Relaxed structures from a DFT study of interstitial H in amorphous In-Ga-Zn oxide (In:Ga:Zn = 4:1:1)

They can include metastable forms and reference structures, such as a clean host or a free molecule. Learned potentials proposed many of the starting structures, and made any amorphous part.

A periodic cell (Ga12HIn48O102Zn12, charge +1), relaxed in r2SCAN:
175
Lattice="13.1745 0 0 0 13.1745 0 0 0 13.1745" pbc="T T T"
O 7.088 9.453 0.101
In 7.857 0.315 0.231
In 10.244 3.745 0.234
Zn 3.65 8.705 0.326
In 5.712 11.052 0.336
Ga 2.948 0.205 0.477
Ga 10.988 7.166 0.47
O 1.238 12.771 0.47
O 7.723 6.469 0.6
O 1.446 3.413 0.726
O 12.792 7.228 0.702
O 4.889 7.176 0.833
Ga 6.614 7.906 0.881
Ga 10.788 10.78 0.939
O 6.317 1.783 1.087
Zn 12.99 2.492 1.174
In 0.588 5.402 1.196
O 12.654 10.384 1.196
O 2.141 9.725 1.263
O 3.579 1.658 1.439
O 9.073 1.653 1.429
O 4.111 12.227 1.367
O 3.944 4.7 1.54
O 11.289 12.505 1.501
O 11.998 4.303 1.681
O 7.037 12.265 1.764
O 4.83 9.745 1.878
O 9.243 4.312 1.995
Ga 2.976 3.225 2.137
O 10.186 7.259 2.13
In 0.467 8.647 2.137
Zn 5.43 0.359 2.192
In 7.593 3.014 2.191
In 0.104 12.528 2.207
O 1.578 6.738 2.389
O 9.727 10.222 2.376
Ga 3.272 10.834 2.38
In 10.6 0.923 2.607
In 5.175 5.975 2.603
In 8.434 6.258 2.611
O 12.713 1.352 2.667
O 6.785 7.701 2.76
Zn 8.345 11.486 2.989
O 6.836 4.88 3.228
O 1.864 11.98 3.176
H 0.766 2.747 3.288
O 1.459 3.441 3.296
Ga 10.33 8.731 3.276
In 10.892 4.332 3.465
O 12.116 8.728 3.595
O 4.205 7.401 3.82
In 5.572 9.201 3.758
O 3.983 3.234 3.89
Ga 2.309 7.063 3.993
O 9.543 12.817 4.034
O 4.91 0.406 4.064
O 7.088 2.302 4.103
O 10.278 2.39 4.177
O 1.565 8.732 4.199
O 4 10.805 4.222
O 7.028 10.75 4.337
O 9.448 5.547 4.456
Ga 5.29 2.183 4.611
O 9.225 8.372 4.678
O 12.474 4.051 4.836
In 2.85 12.918 4.756
In 8.678 1.33 5.187
In 2.301 3.653 5.19
O 2.665 5.731 5.177
In 7.737 4.68 5.349
Zn 2.505 9.963 5.306
O 12.595 0.308 5.441
Zn 12.704 8.63 5.399
In 5.825 12.087 5.467
In 10.928 12.163 5.6
O 2.017 1.412 5.73
In 4.644 6.615 5.732
O 6.097 8.37 5.71
In 11.736 2.306 5.837
In 8.023 9.579 5.875
Zn 9.738 7.033 6.083
O 5.903 5.116 6.162
Zn 12.234 5.364 6.192
O 11.789 10.346 6.212
O 1.632 11.716 6.25
O 7.243 0.279 6.328
O 5.145 2.391 6.434
O 8.311 3.022 6.508
O 11.681 7.193 6.454
O 4.221 12.899 6.504
O 10.221 0.796 6.614
O 9.264 11.2 6.613
Ga 0.646 0.366 6.926
O 0.979 8.654 6.894
O 3.684 9.83 6.883
O 8.528 5.787 7.131
O 2.441 3.643 7.237
O 11.285 3.99 7.322
O 6.614 10.776 7.254
O 3.676 7.199 7.403
In 3.422 1.789 7.461
O 9.086 8.561 7.464
In 0.265 10.559 7.528
In 6.78 2.069 7.644
O 0.456 5.534 7.589
O 12.822 1.866 7.708
In 5.499 9.014 7.673
In 3.225 11.718 7.842
Zn 6.357 5.422 8.031
In 8 12.277 7.957
Ga 2.624 8.635 8.058
In 9.392 4.169 8.191
In 10.357 10.117 8.153
O 12.675 12.406 8.2
O 2.039 0.376 8.312
In 2.601 5.494 8.279
In 12.94 7.405 8.283
In 10.976 0.813 8.552
In 13.166 3.753 8.63
O 6.505 7.349 8.612
O 12.193 9.375 8.855
O 1.972 10.287 8.866
O 6.983 3.715 8.996
O 7.077 0.581 9.134
O 9.565 2.298 9.129
O 4.558 5.324 9.136
O 9.799 12.092 9.146
O 1.773 7.364 9.195
In 8.587 7.479 9.163
O 4.195 1.869 9.441
O 4.328 8.964 9.443
O 4.133 12.13 9.719
O 1.615 4.422 9.839
O 9.416 5.642 9.847
O 9.765 9.246 10.119
Zn 13.105 12.2 10.111
In 5.17 3.679 10.291
In 5.157 7.159 10.288
In 2.519 0.614 10.383
O 12.002 3.739 10.409
O 12.411 7.008 10.403
O 11.762 0.561 10.482
In 5.538 0.251 10.612
In 3.196 10.41 10.619
In 8.201 2.265 10.671
Zn 11.189 5.51 10.77
In 11.864 9.061 10.982
O 1.619 11.943 11.035
O 7.697 7.669 11.097
O 0.983 1.861 11.169
In 1.381 7.183 11.233
Ga 12.309 2.126 11.265
In 10.266 12.344 11.257
O 6.214 2.143 11.377
O 12.053 11.155 11.438
O 5.888 5.504 11.502
O 0.831 9.14 11.603
O 3.535 7.382 11.696
O 9.047 0.734 11.777
In 1.805 3.669 11.757
In 8.052 5.708 11.848
O 3.881 3.654 12.019
In 8.732 9.313 12.008
O 3.784 0.682 12.072
O 8.584 3.722 12.137
O 6.509 12.4 12.137
O 4.107 10.22 12.39
O 1.697 5.641 12.559
O 10.427 5.754 12.59
In 4.05 5.63 12.79
O 10.646 8.783 12.799
In 0.806 10.869 12.761
O 9.46 11.212 12.818
O 11.67 2.312 12.947
Zn 4.892 2.227 12.982

A periodic cell (Ga12HIn48O102Zn12, charge +1), relaxed in HSE06:
175
Lattice="13.1745 0 0 0 13.1745 0 0 0 13.1745" pbc="T T T"
O 7.098 9.44 0.088
In 7.848 0.299 0.235
In 10.262 3.799 0.214
In 5.718 11.035 0.326
Zn 3.653 8.715 0.35
Ga 2.964 0.196 0.463
Ga 10.987 7.184 0.47
O 1.261 12.749 0.472
O 7.673 6.422 0.602
O 1.444 3.458 0.735
O 12.777 7.242 0.735
O 4.891 7.177 0.83
Ga 6.618 7.902 0.88
Ga 10.809 10.804 0.969
O 6.321 1.771 1.081
Zn 12.977 2.548 1.192
In 0.585 5.433 1.177
O 12.658 10.375 1.175
O 2.146 9.725 1.292
O 3.57 1.67 1.398
O 4.118 12.22 1.357
O 9.049 1.577 1.474
O 3.952 4.708 1.537
O 11.334 12.497 1.574
O 11.994 4.348 1.69
O 7.041 12.238 1.753
O 4.853 9.748 1.875
O 9.243 4.267 1.976
Ga 2.975 3.228 2.119
O 10.126 7.289 2.099
In 0.462 8.658 2.145
Zn 5.447 0.33 2.191
In 7.605 2.972 2.199
In 0.145 12.576 2.214
O 1.593 6.753 2.358
O 9.734 10.229 2.382
Ga 3.279 10.837 2.383
In 10.606 0.914 2.629
In 5.196 5.971 2.591
In 8.427 6.217 2.58
O 12.714 1.374 2.662
O 6.791 7.689 2.755
Zn 8.346 11.487 3.005
O 6.838 4.856 3.218
O 1.881 12.013 3.183
H 0.79 2.69 3.304
O 1.48 3.381 3.315
Ga 10.314 8.728 3.274
In 10.881 4.312 3.463
O 12.102 8.711 3.584
O 4.226 7.385 3.814
In 5.576 9.193 3.756
O 4.009 3.204 3.87
Ga 2.323 7.061 3.961
O 4.916 0.377 4.066
O 7.09 2.252 4.089
O 9.556 12.815 4.062
O 10.279 2.379 4.182
O 1.551 8.705 4.216
O 3.984 10.762 4.207
O 9.434 5.539 4.414
O 7.019 10.746 4.358
Ga 5.301 2.151 4.609
O 9.239 8.4 4.707
O 12.433 4.049 4.84
In 2.86 12.904 4.779
O 2.678 5.725 5.134
In 8.683 1.33 5.193
In 2.365 3.647 5.166
In 7.739 4.702 5.347
Zn 2.504 9.945 5.316
Zn 12.689 8.64 5.397
O 12.589 0.323 5.462
In 5.845 12.09 5.483
In 10.93 12.176 5.625
In 4.624 6.624 5.735
O 6.082 8.383 5.721
O 2.038 1.393 5.75
In 11.735 2.308 5.843
In 8.021 9.583 5.894
O 5.907 5.148 6.145
Zn 9.74 7.053 6.098
Zn 12.232 5.356 6.207
O 11.8 10.371 6.214
O 7.262 0.269 6.335
O 1.634 11.709 6.261
O 5.155 2.345 6.432
O 8.291 3.029 6.489
O 11.689 7.191 6.461
O 4.227 12.856 6.498
O 10.226 0.809 6.625
O 9.27 11.197 6.637
Ga 0.648 0.377 6.937
O 0.974 8.666 6.918
O 3.681 9.822 6.902
O 8.534 5.778 7.097
O 2.51 3.661 7.189
O 11.271 3.981 7.336
O 6.63 10.764 7.274
O 3.648 7.179 7.402
In 3.423 1.798 7.467
O 9.075 8.565 7.491
In 0.264 10.566 7.537
In 6.791 2.069 7.642
O 0.44 5.523 7.614
O 12.816 1.876 7.718
In 5.498 9.02 7.68
In 3.213 11.716 7.843
Zn 6.349 5.429 8.021
In 8.001 12.276 7.966
Ga 2.622 8.633 8.072
In 9.379 4.178 8.18
In 10.35 10.123 8.163
O 12.689 12.416 8.202
O 2.05 0.384 8.32
In 2.575 5.473 8.276
In 12.943 7.414 8.278
In 10.966 0.835 8.559
In 13.124 3.755 8.646
O 6.497 7.355 8.643
O 12.18 9.384 8.846
O 1.976 10.289 8.881
O 6.952 3.718 8.975
O 7.058 0.573 9.118
O 9.531 2.309 9.121
O 4.53 5.311 9.129
O 9.798 12.119 9.147
O 1.77 7.348 9.202
In 8.582 7.503 9.191
O 4.181 1.872 9.444
O 4.312 8.956 9.436
O 4.149 12.133 9.704
O 1.627 4.33 9.797
O 9.416 5.654 9.805
O 9.758 9.301 10.122
Zn 13.107 12.22 10.112
In 5.071 7.125 10.243
In 5.16 3.676 10.277
In 2.516 0.631 10.384
O 11.998 3.745 10.427
O 12.401 7.03 10.378
O 11.748 0.588 10.483
In 5.541 0.254 10.608
In 3.223 10.442 10.613
In 8.208 2.265 10.686
Zn 11.173 5.535 10.753
In 11.857 9.079 10.968
O 1.63 11.954 11.036
O 7.788 7.661 11.131
O 0.986 1.861 11.218
In 1.368 7.212 11.232
In 10.265 12.349 11.248
Ga 12.313 2.136 11.284
O 6.216 2.152 11.355
O 12.053 11.174 11.421
O 5.873 5.526 11.473
O 0.795 9.142 11.62
In 1.807 3.681 11.749
O 3.515 7.354 11.695
O 9.022 0.716 11.776
In 8.021 5.707 11.846
O 3.88 3.673 12.009
In 8.76 9.324 12.024
O 3.789 0.675 12.053
O 8.61 3.744 12.109
O 6.491 12.405 12.143
O 4.117 10.203 12.378
O 1.643 5.643 12.514
O 10.44 5.773 12.587
In 0.783 10.878 12.748
In 4.059 5.634 12.79
O 10.659 8.772 12.765
O 9.505 11.219 12.826
Zn 4.892 2.224 12.973
O 11.659 2.346 12.957

A periodic cell (Ga12HIn48O102Zn12, charge -1), relaxed in r2SCAN:
175
Lattice="13.1745 0 0 0 13.1745 0 0 0 13.1745" pbc="T T T"
In 7.779 0.152 0.16
In 10.206 3.752 0.342
In 5.554 11.004 0.271
Zn 3.663 8.618 0.387
O 1.243 12.674 0.444
Ga 2.924 0.176 0.488
Ga 10.897 7.169 0.524
O 7.946 6.673 0.601
O 1.208 3.407 0.715
O 12.721 7.247 0.687
Ga 10.742 10.67 0.778
Ga 6.599 7.889 0.943
O 6.231 1.497 1.021
O 4.981 6.962 1.021
O 12.662 10.348 1.112
In 0.484 5.426 1.172
O 8.957 1.598 1.326
Zn 12.844 2.465 1.33
O 2.093 9.633 1.342
O 11.212 12.44 1.317
O 3.446 1.69 1.396
O 4.062 12.201 1.418
H 6.192 4.219 1.459
O 3.425 4.794 1.594
O 7.003 12.082 1.707
O 11.925 4.254 1.782
O 4.725 9.678 1.832
In 7.465 2.982 1.969
Ga 2.635 3.179 2.007
O 9.116 4.34 2.086
In 0.011 12.298 2.078
Zn 5.477 0.187 2.248
In 0.398 8.616 2.177
O 10.283 7.207 2.259
O 9.743 10.194 2.307
Ga 3.214 10.794 2.424
In 10.436 0.769 2.481
O 1.37 6.698 2.509
O 12.643 1.118 2.692
In 5.039 5.437 2.705
In 8.411 6.395 2.733
O 7.143 8.185 2.674
Zn 8.314 11.36 2.973
O 1.788 11.955 3.166
Ga 10.34 8.766 3.294
O 1.516 3.103 3.479
In 10.756 4.267 3.567
O 12.123 8.919 3.644
O 6.801 5.51 3.743
O 4.327 7.316 3.732
In 5.6 9.162 3.696
O 4.331 3.518 3.837
Ga 2.426 7.111 3.908
O 10.404 2.232 4.023
O 7.199 2.443 4.023
O 9.522 12.743 4.019
O 4.881 0.477 4.055
O 1.661 8.754 4.155
O 4.009 10.825 4.208
O 6.985 10.761 4.336
In 13.028 2.057 4.564
Ga 5.433 2.221 4.565
O 9.492 5.56 4.593
O 9.275 8.372 4.71
In 2.748 12.89 4.775
O 12.406 4.024 4.871
In 2.607 3.803 5.082
In 8.823 1.435 5.184
O 2.753 5.845 5.172
Zn 2.527 9.956 5.319
Zn 12.689 8.632 5.432
In 7.72 4.8 5.5
In 5.809 12.115 5.474
O 12.558 0.26 5.564
In 10.863 12.145 5.628
O 1.783 1.39 5.703
In 4.773 6.647 5.701
O 6.103 8.391 5.719
In 7.984 9.542 5.855
Zn 9.822 7.034 6.115
O 7.223 0.373 6.184
O 1.67 11.582 6.224
Zn 12.263 5.226 6.308
O 11.796 10.363 6.258
O 5.176 2.352 6.386
O 5.845 5.068 6.363
O 11.762 7.149 6.415
O 8.39 3.08 6.55
O 9.247 11.073 6.55
O 4.144 12.947 6.468
O 9.897 0.493 6.828
O 0.964 8.637 6.889
O 3.726 9.81 6.907
Ga 0.513 0.521 7.114
O 2.702 3.668 7.107
O 6.59 10.849 7.222
O 8.561 5.855 7.251
O 3.747 7.21 7.404
In 3.459 1.778 7.45
O 0.635 5.507 7.546
O 9.07 8.528 7.468
In 6.808 2.114 7.61
In 0.252 10.565 7.566
In 5.528 9.045 7.726
In 3.192 11.707 7.8
In 8.144 12.403 7.779
O 12.75 1.991 7.863
O 11.36 4.694 7.991
Ga 2.579 8.578 7.955
Zn 6.225 5.418 8.187
In 10.323 10.063 8.169
O 2.038 0.413 8.295
In 9.387 4.235 8.292
In 2.682 5.474 8.255
In 12.93 7.314 8.273
O 12.699 12.433 8.258
In 11 0.947 8.509
O 6.484 7.34 8.606
In 13.126 3.842 8.779
O 12.178 9.321 8.85
O 2.008 10.214 8.846
O 7.106 0.605 9.055
O 6.953 3.697 9.056
In 8.561 7.393 9.132
O 9.767 11.962 9.129
O 9.631 2.396 9.234
O 1.814 7.345 9.201
O 4.531 5.377 9.316
O 4.186 1.851 9.454
O 4.545 9.021 9.606
O 4.117 12.147 9.656
O 1.748 4.276 9.775
O 9.314 5.613 10.035
O 9.728 9.09 10.151
Zn 13.01 12.191 10.211
In 2.487 0.584 10.396
In 5.113 3.662 10.369
O 12.414 6.965 10.394
In 5.557 0.251 10.526
O 11.674 0.571 10.498
In 5.324 7.233 10.466
In 3.261 10.411 10.546
In 8.175 2.299 10.701
O 12.223 3.778 10.751
Zn 11.175 5.478 10.792
O 7.547 7.611 11.046
In 11.814 9.018 10.984
O 1.583 11.897 10.976
In 1.407 7.193 11.227
In 10.162 12.287 11.185
O 0.966 1.767 11.296
Ga 12.281 2.044 11.413
O 6.182 2.114 11.387
O 11.908 11.103 11.412
O 5.877 5.449 11.625
O 0.738 9.086 11.609
O 8.916 0.652 11.698
In 1.702 3.66 11.741
In 8.04 5.689 11.932
O 3.574 7.421 11.862
In 8.592 9.252 11.983
O 6.405 12.276 12.039
O 3.77 0.603 12.069
O 3.805 3.614 12.094
O 8.535 3.683 12.253
O 1.631 5.626 12.527
O 3.683 10.337 12.504
O 10.441 5.726 12.647
In 1.09 10.726 12.785
O 9.302 11.162 12.757
In 4.032 5.589 12.869
O 10.546 8.805 12.861
Zn 4.837 2.138 12.998
O 6.766 9.341 13.011
O 11.552 2.196 13.079

A periodic cell (Ga12HIn48O102Zn12, charge -1), relaxed in HSE06:
175
Lattice="13.1745 0 0 0 13.1745 0 0 0 13.1745" pbc="T T T"
In 7.762 0.175 0.172
In 10.214 3.792 0.327
In 5.605 10.987 0.287
Zn 3.663 8.633 0.366
O 1.22 12.678 0.441
Ga 2.917 0.149 0.47
Ga 10.907 7.183 0.528
O 7.939 6.63 0.59
O 1.206 3.433 0.721
O 12.718 7.271 0.727
Ga 10.732 10.701 0.829
O 6.222 1.5 1.026
O 5.004 6.951 1.009
Ga 6.623 7.87 0.956
O 12.63 10.368 1.148
In 0.473 5.451 1.16
O 8.94 1.562 1.349
Zn 12.828 2.501 1.336
O 2.076 9.694 1.256
O 3.42 1.677 1.367
H 6.24 4.197 1.42
O 4.058 12.183 1.395
O 11.223 12.459 1.385
O 3.491 4.754 1.578
O 7.01 12.084 1.711
O 11.933 4.288 1.796
O 4.722 9.668 1.855
In 7.477 2.96 2.001
Ga 2.631 3.174 1.979
O 9.143 4.306 2.075
In 0.024 12.343 2.1
Zn 5.458 0.178 2.243
O 10.25 7.23 2.243
In 0.44 8.639 2.17
O 9.751 10.2 2.342
O 1.454 6.723 2.421
Ga 3.201 10.785 2.409
In 10.422 0.78 2.522
O 12.639 1.158 2.71
In 5.082 5.415 2.7
In 8.428 6.342 2.7
O 7.145 8.125 2.699
Zn 8.313 11.375 3
O 1.785 11.974 3.164
Ga 10.353 8.757 3.304
O 1.579 3.091 3.497
In 10.763 4.241 3.577
O 12.148 8.853 3.64
O 6.861 5.404 3.691
O 4.386 7.276 3.725
In 5.617 9.152 3.69
Ga 2.478 7.122 3.839
O 4.386 3.53 3.858
O 10.339 2.24 4.028
O 7.197 2.362 4.014
O 4.878 0.468 4.064
O 1.767 8.786 4.055
O 9.53 12.745 4.056
O 3.997 10.848 4.205
O 6.978 10.755 4.356
In 13.107 2.054 4.572
Ga 5.444 2.201 4.581
O 9.509 5.557 4.582
O 9.316 8.418 4.754
In 2.771 12.856 4.781
O 12.411 3.988 4.866
In 2.674 3.846 5.059
O 2.738 5.876 5.132
In 8.807 1.431 5.209
Zn 2.531 9.945 5.33
In 7.732 4.825 5.505
Zn 12.61 8.643 5.468
In 5.812 12.115 5.489
O 12.539 0.285 5.574
O 1.786 1.345 5.71
In 4.741 6.679 5.718
O 6.087 8.411 5.727
In 10.859 12.164 5.662
In 7.987 9.555 5.873
Zn 9.814 7.042 6.128
O 7.228 0.356 6.208
O 1.672 11.574 6.232
O 5.851 5.118 6.327
Zn 12.257 5.204 6.306
O 11.795 10.384 6.256
O 5.18 2.33 6.402
O 11.753 7.136 6.45
O 8.356 3.088 6.544
O 4.147 12.925 6.477
O 9.251 11.078 6.582
O 9.89 0.497 6.864
O 0.969 8.651 6.883
O 3.72 9.804 6.927
Ga 0.514 0.511 7.112
O 2.72 3.675 7.072
O 8.559 5.861 7.245
O 6.598 10.842 7.236
In 3.448 1.78 7.444
O 3.695 7.181 7.402
O 9.043 8.542 7.499
In 6.809 2.106 7.625
O 0.608 5.5 7.569
In 0.253 10.561 7.558
In 5.527 9.065 7.732
In 3.182 11.705 7.807
In 8.147 12.401 7.806
O 12.769 1.977 7.894
O 11.33 4.606 7.944
Ga 2.595 8.587 8
Zn 6.184 5.415 8.169
In 10.306 10.063 8.191
O 12.704 12.424 8.245
O 2.043 0.413 8.299
In 9.36 4.247 8.297
In 2.651 5.457 8.258
In 12.944 7.329 8.269
In 10.998 1.012 8.509
O 6.457 7.348 8.612
In 13.1 3.841 8.782
O 12.165 9.336 8.841
O 1.998 10.23 8.862
O 6.917 3.703 9.039
O 7.084 0.59 9.054
In 8.528 7.41 9.147
O 9.572 2.4 9.219
O 1.792 7.342 9.21
O 9.742 11.927 9.168
O 4.502 5.362 9.307
O 4.165 1.854 9.448
O 4.45 8.981 9.558
O 4.12 12.144 9.654
O 1.73 4.241 9.758
O 9.295 5.637 10.022
O 9.732 9.087 10.165
Zn 13.017 12.213 10.175
In 2.488 0.605 10.389
In 5.102 3.652 10.351
O 12.398 6.977 10.367
In 5.27 7.218 10.436
In 5.555 0.239 10.535
O 11.662 0.587 10.488
In 3.255 10.438 10.565
In 8.176 2.288 10.728
O 12.174 3.77 10.715
Zn 11.161 5.495 10.79
In 11.802 9.015 10.968
O 1.588 11.912 10.988
O 7.529 7.63 11.051
In 1.397 7.2 11.228
In 10.178 12.295 11.192
O 0.963 1.786 11.297
O 6.177 2.113 11.367
Ga 12.279 2.059 11.41
O 11.964 11.116 11.428
O 5.867 5.454 11.591
O 0.713 9.078 11.614
O 8.916 0.644 11.712
In 1.713 3.669 11.735
In 8.005 5.693 11.908
O 3.554 7.37 11.856
In 8.623 9.243 11.997
O 3.758 0.598 12.055
O 3.804 3.627 12.077
O 6.41 12.297 12.059
O 8.566 3.711 12.214
O 3.891 10.254 12.437
O 1.567 5.619 12.498
O 10.476 5.737 12.651
In 0.883 10.777 12.737
O 10.559 8.795 12.844
O 9.359 11.157 12.752
In 4.062 5.582 12.872
Zn 4.827 2.13 12.994
O 11.55 2.239 13.071
O 6.866 9.354 13.094

A periodic cell (Ga12HIn48O102Zn12, charge +1), relaxed in r2SCAN:
175
Lattice="13.1745 0 0 0 13.1745 0 0 0 13.1745" pbc="T T T"
O 7.091 9.444 0.107
In 7.8 0.321 0.222
In 10.296 3.717 0.266
Zn 3.629 8.693 0.331
In 5.696 11.039 0.332
Ga 2.917 0.235 0.472
Ga 11.028 7.126 0.514
O 1.215 12.756 0.46
O 1.463 3.309 0.622
O 7.676 6.407 0.615
O 12.808 7.113 0.833
O 4.879 7.187 0.81
Ga 6.615 7.888 0.863
Ga 10.771 10.708 0.919
O 6.297 1.792 1.068
O 2.129 9.767 1.236
O 12.658 10.354 1.166
O 4.086 12.231 1.342
O 9.03 1.626 1.436
Zn 13.079 2.554 1.397
In 0.733 5.316 1.37
O 3.569 1.659 1.466
O 4.138 4.601 1.468
O 11.282 12.457 1.515
O 12.014 4.271 1.743
O 7.008 12.257 1.756
O 4.818 9.742 1.88
O 9.251 4.281 2.012
O 10.168 7.255 2.146
In 0.494 8.618 2.115
In 0.095 12.28 2.149
Zn 5.379 0.384 2.172
In 7.566 3.023 2.184
Ga 3 3.269 2.161
O 1.797 6.856 2.267
O 9.72 10.204 2.381
Ga 3.28 10.84 2.373
In 10.497 0.827 2.598
In 5.196 5.981 2.574
In 8.439 6.234 2.613
O 6.795 7.698 2.744
O 12.731 1.165 2.761
O 1.486 3.895 3.044
Zn 8.303 11.44 2.967
O 1.851 11.953 3.185
O 6.846 4.881 3.254
Ga 10.331 8.72 3.293
In 10.902 4.306 3.499
O 12.126 8.746 3.579
H 12.955 1.229 3.716
O 4.246 7.388 3.825
In 5.578 9.186 3.757
O 3.898 3.206 3.928
Ga 2.343 7.107 3.958
O 4.894 0.412 4.051
O 7.058 2.295 4.094
O 9.496 12.782 4.055
O 10.308 2.333 4.16
O 1.563 8.761 4.18
O 4.008 10.815 4.217
O 7.021 10.736 4.341
O 9.468 5.523 4.477
Ga 5.248 2.198 4.61
O 9.227 8.368 4.699
In 2.842 12.946 4.738
O 12.509 4.011 4.901
In 2.038 3.749 5.029
In 8.644 1.321 5.183
O 2.595 5.819 5.208
Zn 2.498 9.99 5.294
O 12.552 0.39 5.392
In 7.729 4.678 5.353
Zn 12.713 8.64 5.387
In 5.8 12.081 5.451
In 10.909 12.175 5.62
O 1.938 1.426 5.671
In 4.608 6.582 5.735
O 6.1 8.359 5.715
In 11.635 2.35 5.948
In 8.012 9.569 5.89
Zn 9.731 7.029 6.102
O 5.895 5.111 6.162
Zn 12.213 5.368 6.223
O 11.791 10.368 6.196
O 1.594 11.746 6.235
O 7.223 0.266 6.328
O 5.142 2.391 6.433
O 11.678 7.203 6.444
O 8.305 3.009 6.501
O 4.196 12.916 6.472
O 10.188 0.786 6.647
O 9.259 11.189 6.633
Ga 0.628 0.401 6.896
O 0.965 8.665 6.89
O 3.665 9.852 6.873
O 2.368 3.695 7.093
O 8.507 5.788 7.137
O 6.599 10.771 7.252
In 3.362 1.879 7.391
O 11.234 4.013 7.368
O 3.69 7.222 7.417
O 9.08 8.555 7.491
In 0.256 10.575 7.526
In 6.755 2.056 7.647
O 0.394 5.523 7.637
O 12.784 1.874 7.741
In 5.478 9.005 7.656
In 3.201 11.752 7.817
Zn 6.353 5.434 8.021
In 7.984 12.269 7.958
Ga 2.608 8.649 8.053
In 9.327 4.165 8.224
In 2.56 5.49 8.221
In 10.346 10.112 8.175
O 12.659 12.429 8.189
O 2.031 0.42 8.271
In 12.927 7.417 8.289
In 10.963 0.797 8.6
O 6.5 7.352 8.634
In 13.111 3.749 8.706
O 12.191 9.384 8.857
O 1.965 10.307 8.858
O 6.997 3.72 8.978
O 7.078 0.578 9.138
O 4.527 5.302 9.087
O 9.564 2.293 9.15
O 1.76 7.366 9.186
In 8.582 7.469 9.189
O 9.788 12.083 9.164
O 4.188 1.892 9.38
O 4.316 8.974 9.428
O 4.131 12.158 9.691
O 1.607 4.436 9.824
O 9.41 5.624 9.868
O 9.785 9.236 10.145
Zn 13.101 12.217 10.114
In 5.092 7.128 10.241
In 2.527 0.636 10.343
In 5.162 3.676 10.261
O 12.396 6.987 10.409
O 11.747 0.552 10.537
O 12.003 3.705 10.53
In 5.528 0.267 10.609
In 3.234 10.433 10.591
In 8.208 2.247 10.693
Zn 11.179 5.491 10.806
In 11.867 9.043 10.992
O 1.632 11.945 11.01
O 0.976 1.855 11.091
O 7.75 7.64 11.137
In 1.376 7.124 11.234
In 10.261 12.318 11.273
O 6.21 2.148 11.367
Ga 12.325 2.079 11.392
O 12.066 11.141 11.437
O 5.889 5.497 11.456
O 0.795 9.074 11.637
In 1.781 3.668 11.738
O 3.522 7.358 11.667
O 9.038 0.707 11.797
In 8.048 5.669 11.862
O 3.869 3.653 11.965
In 8.752 9.276 12.032
O 3.761 0.703 12.062
O 6.48 12.389 12.126
O 8.623 3.692 12.164
O 4.097 10.2 12.379
O 1.717 5.625 12.613
O 10.432 5.735 12.629
In 0.848 10.843 12.71
In 4.054 5.616 12.772
O 9.457 11.175 12.817
O 10.681 8.769 12.856
Zn 4.855 2.268 12.988
O 11.738 2.236 13.11
